Relaxed surfaces of Na4Ag2Mg3Li3Te8 (P1)

Miller indices refer to the conventional cell with roughly a = 18.2 Å, b = 9.2 Å, c = 7.8 Å, alpha = 90.0°, beta = 90.0°, gamma = 119.7°. A slab's termination, or an adsorbate's site, needn't be the most stable one. Unless it was free, the lattice is the bulk crystal's, which may come from another functional.

A (011) slab (8 Ag, 12 Li, 12 Mg, 16 Na and 32 Te atoms), relaxed in r2SCAN with the first 22 atoms held:
80
Lattice="12.2364 0 0 5.526 16.769 0 0 0 25.7094" pbc="T T F"
Te 12.163 7.329 12.014
Te 1.656 3.294 12.226
Te 8.974 15.622 12.194
Li 2.3 5.955 12.448
Te 10.884 11.626 12.371
Ag 3.912 1.617 12.543
Na 0.481 0.29 12.627
Na 10.881 4.353 12.573
Na 9.372 8.726 12.59
Ag 13.063 9.917 12.671
Li 11.419 14.351 12.687
Na 7.765 12.761 12.771
Mg 7.078 2.899 12.939
Ag 5.371 7.177 12.947
Mg 3.993 11.11 12.989
Te 7.774 5.663 13.09
Ag 14.254 15.476 13.125
Te 9.466 1.459 13.214
Te 6.447 9.832 13.274
Te 16.694 13.85 13.254
Te 5.226 2.341 14.946
Te 3.298 6.973 14.911
Te 12.876 7.623 7.543
Te 2.265 3.402 7.661
Te 9.394 15.889 7.717
Te 11.687 11.859 7.775
Mg 12.32 4.977 7.859
Mg 9.372 13.209 7.874
Ag 10.808 9.266 7.998
Ag 1.734 0.81 8.109
Te 8.317 9.078 9.019
Te 7.369 11.769 9.189
Te 10.173 4.281 9.365
Li 10.945 6.936 9.616
Te 17.429 16.593 9.584
Li 12.48 2.565 9.84
Na 9.111 1.251 9.938
Na 7.2 5.301 9.936
Li 9.977 11.067 9.944
Li 7.612 15.457 9.865
Mg 14.066 8.08 10.012
Mg 3.463 3.849 10.129
Na 16.07 13.909 10.125
Mg 10.736 16.419 10.124
Na 5.48 9.318 10.184
Mg 12.68 12.381 10.317
Te 5.914 2.396 10.405
Te 4.191 6.562 10.399
Te 15.008 10.769 10.48
Te 13.178 15.1 10.533
Li 5.779 5.138 15.09
Na 12.575 7.583 15.098
Te 14.354 10.53 15.064
Na 2.2 3.647 15.201
Na 9.514 16.055 15.214
Li 7.679 0.686 15.298
Li 14.882 13.389 15.319
Te 12.46 14.765 15.27
Li 4.665 9.262 15.387
Na 11.209 11.885 15.391
Mg 9.056 6.164 15.539
Mg 10.782 2.027 15.62
Mg 5.816 14.538 15.625
Te 0.977 0.538 15.776
Mg 7.591 10.473 15.773
Te 9.911 8.895 15.868
Te 11.409 4.717 15.966
Te 8.211 13.149 16.074
Ag 7.837 8.058 17.45
Ag 16.679 16.504 17.394
Te 7.224 5.408 17.642
Na 6.272 2.59 17.727
Na 4.659 6.997 17.67
Te 9.011 1.404 17.835
Li 9.579 4.039 17.87
Te 5.788 9.816 17.942
Na 15.293 11.033 17.866
Te 16.337 13.818 17.853
Na 13.713 15.288 17.944
Li 6.422 12.457 18.008

A (011) slab (8 Ag, 12 Li, 12 Mg, 16 Na and 32 Te atoms), relaxed in r2SCAN with the first 20 atoms held:
80
Lattice="12.2364 0 0 5.526 16.769 0 0 0 25.7939" pbc="T T F"
Te 12.163 7.329 12.182
Te 1.656 3.294 12.394
Te 8.974 15.622 12.362
Te 10.884 11.626 12.539
Li 2.3 5.955 12.616
Ag 3.912 1.617 12.711
Na 10.881 4.353 12.741
Na 0.481 0.29 12.795
Na 9.372 8.726 12.758
Ag 13.063 9.917 12.839
Na 7.765 12.761 12.939
Li 11.419 14.351 12.855
Mg 7.078 2.899 13.107
Ag 5.371 7.177 13.115
Mg 3.993 11.11 13.157
Te 7.774 5.663 13.258
Ag 14.254 15.476 13.293
Te 9.466 1.459 13.382
Te 6.447 9.832 13.442
Te 16.694 13.85 13.422
Na 12.4 14.858 7.636
Te 12.902 7.624 7.722
Te 2.384 3.418 7.784
Te 11.654 11.878 7.934
Te 9.482 15.924 7.881
Mg 12.427 4.956 8.058
Ag 10.801 9.229 8.137
Mg 9.322 13.239 8.111
Ag 1.68 0.866 8.257
Te 8.305 9.087 9.131
Te 7.349 11.773 9.375
Te 10.207 4.265 9.484
Te 17.415 16.551 9.693
Li 10.984 6.894 9.783
Li 12.511 2.529 9.994
Li 7.623 15.558 10.024
Na 7.244 5.292 10.099
Li 9.961 11.025 10.132
Na 9.222 1.305 10.211
Mg 14.065 8.087 10.203
Mg 3.458 3.841 10.296
Na 5.497 9.298 10.401
Na 16.156 13.893 10.36
Mg 10.715 16.476 10.373
Mg 12.686 12.356 10.518
Te 5.938 2.414 10.577
Te 4.189 6.563 10.604
Te 15.025 10.795 10.623
Te 13.19 15.107 10.635
Te 5.216 2.337 15.183
Te 3.349 7.068 15.199
Na 12.468 7.318 15.24
Te 14.581 9.772 15.194
Na 2.079 3.252 15.385
Li 6.105 4.959 15.363
Te 12.47 14.704 15.413
Na 9.509 16.033 15.39
Li 7.655 0.635 15.492
Na 11.08 11.905 15.591
Li 14.958 13.615 15.556
Mg 9.093 6.149 15.729
Li 4.985 9.284 15.681
Mg 10.747 1.911 15.827
Mg 5.798 14.441 15.847
Te 0.929 0.436 15.974
Te 9.98 8.859 15.982
Mg 7.675 10.468 15.989
Te 11.397 4.604 16.166
Te 8.248 13.157 16.232
Ag 7.907 8.082 17.63
Ag 16.609 16.303 17.579
Te 7.265 5.41 17.851
Te 16.292 13.614 17.94
Te 8.989 1.296 18.016
Na 6.298 2.573 17.967
Li 9.566 3.937 18.071
Na 4.75 7.123 18.104
Te 5.908 9.857 18.14
Li 6.457 12.462 18.213
Na 13.703 15.132 18.176

A (001) slab (8 Ag, 12 Li, 12 Mg, 16 Na and 32 Te atoms), relaxed in r2SCAN with the first 40 atoms held:
80
Lattice="9.2416 0 0 0.4393 15.7717 0 0 0 30.4005" pbc="T T F"
Li 0.739 13.002 12.049
Li 2.102 9.14 12.25
Li 6.597 1.654 12.314
Li 2.223 1.369 12.403
Li 6.74 9.163 12.383
Li 4.39 5.147 12.48
Ag 8.978 5.114 12.532
Ag 4.881 12.964 12.475
Te 4.352 10.301 13.226
Te 7.503 13.562 13.226
Te 2.65 14.464 13.207
Te 9.009 2.39 13.275
Te 2.032 6.606 13.261
Te 6.685 6.578 13.308
Te 8.764 10.95 13.283
Te 4.402 2.574 13.457
Na 2.048 3.864 15.092
Na 6.668 3.874 15.112
Na 2.242 11.796 15.066
Na 8.943 7.638 15.241
Na 4.341 7.676 15.207
Na 9.479 15.651 15.193
Na 4.187 0.119 15.302
Na 6.465 11.363 15.339
Te 9.396 13.051 17.143
Te 1.925 1.272 17.241
Te 8.862 5.077 17.245
Te 1.97 9.067 17.227
Te 4.631 13 17.196
Te 4.258 5.154 17.31
Te 6.615 9.02 17.321
Te 6.541 1.05 17.372
Mg 4.291 10.332 18.226
Mg 7.055 14.148 18.172
Mg 2.427 14.464 18.189
Mg 8.848 2.42 18.273
Mg 1.939 6.407 18.262
Mg 6.561 6.38 18.318
Ag 8.944 10.434 18.265
Ag 4.23 2.527 18.416
Na 9.064 0.069 8.031
Na 4.459 0.263 8.08
Na 9.103 7.831 8.098
Na 7.258 11.608 8.097
Te 0.367 13.089 9.309
Te 4.896 13.115 9.305
Te 9.05 5.182 9.445
Te 2.107 1.349 9.454
Te 4.438 5.227 9.46
Te 2.166 9.136 9.475
Te 6.742 9.079 9.515
Te 6.778 1.161 9.644
Mg 4.444 10.425 10.414
Mg 2.672 14.517 10.418
Mg 9.067 2.637 10.521
Mg 2.18 6.433 10.474
Mg 6.695 6.358 10.522
Ag 9.129 10.366 10.545
Mg 7.285 14.237 10.456
Ag 4.381 2.775 10.684
Li 0.421 13.099 19.831
Li 1.848 9.133 20.035
Li 2.096 1.27 20.185
Li 6.384 1.333 20.155
Ag 8.82 4.929 20.228
Li 4.243 5.062 20.209
Li 6.579 9.163 20.229
Ag 4.675 13.035 20.306
Te 2.428 14.485 20.945
Te 8.834 2.212 21.048
Te 1.804 6.547 21.031
Te 4.144 10.318 20.992
Te 7.261 13.532 21.041
Te 6.608 6.53 21.083
Te 8.486 10.969 21.104
Te 4.255 2.484 21.276
Na 1.814 3.802 22.279
Na 6.654 3.816 22.346
Na 4.208 7.703 22.348
Na 1.978 11.921 22.332

A (100) slab (4 Ag, 6 Li, 6 Mg, 8 Na and 16 Te atoms), relaxed in r2SCAN with the first 15 atoms held:
40
Lattice="7.7859 0 0 -0.2377 9.2386 0 0 0 29.4285" pbc="T T F"
Te 1.774 0.506 12.624
Ag 4.845 0.501 12.622
Te 1.719 5.144 12.702
Li 4.673 5.151 12.655
Mg 2.657 7.471 13.936
Mg 2.721 2.85 13.963
Te 5.503 2.814 14.12
Te 5.431 7.467 14.092
Na 7.534 0.534 15.169
Na 7.381 5.172 15.206
Te 1.663 2.853 16.614
Li 4.47 2.857 16.647
Te 1.638 7.499 16.568
Li 4.484 7.497 16.67
Te 5.379 5.132 17.815
Na 0.032 0.455 7.871
Na 0.038 5.085 8.089
Te 1.817 2.759 8.619
Te 1.7 7.483 8.624
Li 4.47 2.948 9.07
Li 4.355 7.36 9.106
Te 5.558 0.559 9.872
Mg 2.748 0.522 9.971
Ag 2.69 5.133 10.025
Te 5.566 5.166 10.019
Na 7.451 2.876 11.259
Na 7.349 7.448 11.262
Mg 2.565 5.175 17.83
Ag 2.591 0.661 18.151
Te 5.489 0.37 18.506
Na 7.34 7.31 18.706
Na 7.072 2.966 19.789
Mg 2.851 7.964 20.25
Te 1.457 5.587 20.41
Ag 5.176 5.563 20.555
Te 1.728 1.046 20.88
Te 5.498 8.318 21.032
Mg 3.058 3.491 21.099
Li 4.316 1.13 22.201
Te 5.377 3.598 22.438
